Relaxed crystal structures

CoSe2 (Pa-3), relaxed in r2SCAN:
{"group": "Pa-3", "cell": {"a": 5.885}, "sites": [["Co", "4a", 0, 0, 0], ["Se", "8c", 0.381, 0.381, 0.381]]}

CoSe (P-3m1), relaxed in r2SCAN:
{"group": "P-3m1", "cell": {"a": 3.893, "c": 6.676}, "sites": [["Co", "2d", "1/3", "2/3", 0.1217], ["Se", "2d", "1/3", "2/3", 0.7587]]}

Co9Se8 (P1), relaxed in r2SCAN:
{"group": "P1", "cell": {"a": 6.749, "b": 7.695, "c": 7.701, "alpha": 60.4, "beta": 71.93, "gamma": 89.19}, "sites": [["Co", "1a", 0, 0, 0], ["Co", "1a", 0.0013, 0.4831, 0.0134], ["Co", "1a", 0.0202, 0.9698, 0.5224], ["Co", "1a", 0.2329, 0.8482, 0.7738], ["Co", "1a", 0.2418, 0.3635, 0.7613], ["Co", "1a", 0.2453, 0.3222, 0.2616], ["Co", "1a", 0.2601, 0.8558, 0.2502], ["Co", "1a", 0.6284, 0.9151, 0.6283], ["Co", "1a", 0.9875, 0.4632, 0.5116], ["Se", "1a", 0.3648, 0.5295, 0.3827], ["Se", "1a", 0.386, 0.5445, 0.8819], ["Se", "1a", 0.3923, 0.0474, 0.8673], ["Se", "1a", 0.3998, 0.0265, 0.3836], ["Se", "1a", 0.8559, 0.7896, 0.9005], ["Se", "1a", 0.8577, 0.2769, 0.3865], ["Se", "1a", 0.8576, 0.3008, 0.8863], ["Se", "1a", 0.8769, 0.7896, 0.3876]]}

Co5Se6 (R-3), relaxed in r2SCAN:
{"group": "R-3", "cell": {"a": 6.221, "c": 15.93}, "sites": [["Co", "6c", 0, 0, 0.3333], ["Co", "6c", 0, 0, 0.1623], ["Co", "3b", 0, 0, 0.5], ["Se", "18f", 0.3366, 0.0041, 0.0888]]}
